Relaxed surfaces of Cr3GeC (Cmcm)

Miller indices refer to the conventional cell with roughly a = 2.9 Å, b = 10.1 Å, c = 7.7 Å. A slab's termination, or an adsorbate's site, needn't be the most stable one. Unless it was free, the lattice is the bulk crystal's, which may come from another functional.

A (130) slab (16 C, 48 Cr and 16 Ge atoms), relaxed in RPBE:
80
Lattice="7.777 0 0 0 13.5941 0 0 0 21.9226" pbc="T T F"
Ge 1.944 0.877 7.068
Ge 1.944 7.674 7.068
C 3.909 3.701 7.511
C 7.756 3.701 7.511
Cr 0.392 5.632 7.513
Cr 3.496 5.632 7.513
C 3.909 10.498 7.511
C 7.756 10.498 7.511
Cr 0.392 12.429 7.513
Cr 3.496 12.429 7.513
Cr 1.944 3.419 7.663
Ge 5.833 6.638 7.74
Cr 1.944 10.216 7.663
Ge 5.833 13.435 7.74
Cr 4.238 1.823 7.921
Cr 7.427 1.823 7.921
Cr 5.833 3.987 7.927
Cr 4.238 8.62 7.921
Cr 7.427 8.62 7.921
Cr 5.833 10.784 7.926
Ge 1.944 5.782 9.467
Ge 1.944 12.579 9.467
Cr 1.944 1.568 9.633
Cr 0.349 3.763 9.593
Cr 3.539 3.763 9.593
Cr 1.944 8.365 9.633
Cr 0.349 10.56 9.593
Cr 3.539 10.56 9.593
C 0.002 1.83 9.84
C 3.887 1.83 9.84
C 0.002 8.627 9.84
C 3.887 8.627 9.84
Cr 5.833 2.076 9.991
Cr 5.833 8.873 9.991
Cr 4.256 6.697 10.117
Cr 7.41 6.697 10.117
Cr 4.256 13.494 10.117
Cr 7.41 13.494 10.117
Ge 5.833 4.717 10.321
Ge 5.833 11.514 10.321
Ge 1.944 3.911 11.601
Ge 1.944 10.708 11.602
Cr 0.367 1.931 11.805
Cr 3.521 1.931 11.805
Cr 0.367 8.728 11.805
Cr 3.521 8.728 11.805
Cr 1.944 6.552 11.931
Cr 1.944 13.349 11.931
C 3.89 0.001 12.082
C 7.775 0.001 12.082
C 3.89 6.798 12.082
C 7.775 6.798 12.082
Cr 5.833 0.263 12.29
Cr 4.238 4.865 12.33
Cr 7.428 4.865 12.33
Cr 5.833 7.06 12.29
Cr 4.238 11.662 12.33
Cr 7.428 11.662 12.33
Ge 5.833 2.846 12.456
Ge 5.833 9.643 12.456
Cr 0.35 0.007 14.002
Cr 3.539 0.007 14.002
Cr 1.944 4.641 13.996
Cr 0.35 6.804 14.002
Cr 3.539 6.804 14.002
Cr 1.944 11.438 13.996
Ge 1.944 1.99 14.183
Ge 1.944 8.787 14.183
Cr 5.833 5.209 14.26
Cr 5.833 12.006 14.26
Cr 4.281 2.996 14.409
Cr 7.385 2.996 14.409
C 0.021 4.927 14.412
C 3.868 4.927 14.412
Cr 4.281 9.793 14.409
Cr 7.385 9.793 14.409
C 0.021 11.724 14.412
C 3.868 11.724 14.412
Ge 5.833 0.953 14.854
Ge 5.833 7.75 14.854

A (130) slab with H added as an adsorbate (16 C, 48 Cr, 16 Ge and 1 H atoms, net moment 0.3 μB), relaxed in RPBE with the first 40 atoms held:
81
Lattice="7.777 0 0 0 13.5941 0 0 0 21.9226" pbc="T T F"
Ge 1.944 0.877 5.818
Ge 1.944 7.674 5.818
C 3.909 3.701 6.261
C 7.756 3.701 6.261
Cr 0.392 5.632 6.263
Cr 3.496 5.632 6.263
C 3.909 10.498 6.261
C 7.756 10.498 6.261
Cr 0.392 12.429 6.263
Cr 3.496 12.429 6.263
Cr 1.944 3.419 6.413
Cr 1.944 10.216 6.413
Ge 5.833 6.638 6.49
Ge 5.833 13.435 6.49
Cr 4.238 1.823 6.671
Cr 7.427 1.823 6.671
Cr 5.833 3.987 6.677
Cr 4.238 8.62 6.671
Cr 7.427 8.62 6.671
Cr 5.833 10.784 6.676
Ge 1.944 5.782 8.217
Ge 1.944 12.579 8.217
Cr 0.349 3.763 8.343
Cr 3.539 3.763 8.343
Cr 0.349 10.56 8.343
Cr 3.539 10.56 8.343
Cr 1.944 1.568 8.383
Cr 1.944 8.365 8.383
C 0.002 1.83 8.59
C 3.887 1.83 8.59
C 0.002 8.627 8.59
C 3.887 8.627 8.59
Cr 5.833 2.076 8.741
Cr 5.833 8.873 8.741
Cr 4.256 6.697 8.867
Cr 7.41 6.697 8.867
Cr 4.256 13.494 8.867
Cr 7.41 13.494 8.867
Ge 5.833 4.717 9.071
Ge 5.833 11.514 9.071
Ge 1.944 3.913 10.355
Ge 1.944 10.701 10.352
Cr 0.367 1.932 10.557
Cr 3.522 1.932 10.557
Cr 0.366 8.727 10.554
Cr 3.522 8.727 10.554
Cr 1.944 6.546 10.672
Cr 1.944 13.334 10.668
C 0.005 0.001 10.834
C 3.883 0.001 10.834
C 3.89 6.796 10.829
C 7.776 6.796 10.829
Cr 5.833 0.234 11
Cr 5.833 7.053 11.043
Cr 4.247 4.862 11.089
Cr 7.419 4.862 11.089
Cr 4.234 11.658 11.08
Cr 7.431 11.658 11.08
Ge 5.833 2.828 11.209
Ge 5.833 9.64 11.208
Cr 1.944 4.639 12.742
Cr 0.347 6.823 12.744
Cr 3.542 6.823 12.744
Cr 1.944 11.444 12.745
Cr 0.352 0.012 12.752
Cr 3.537 0.012 12.752
Ge 1.944 2.008 12.944
Ge 1.944 8.797 12.931
Cr 5.833 11.991 13.008
C 0.038 4.95 13.13
C 3.851 4.95 13.13
Cr 5.833 5.214 13.101
Cr 4.316 3.026 13.219
Cr 7.35 3.026 13.219
Cr 4.284 9.796 13.163
Cr 7.381 9.796 13.163
C 0.02 11.728 13.159
C 3.868 11.728 13.159
Ge 5.833 0.914 13.57
Ge 5.833 7.76 13.621
H 5.833 3.669 14.098
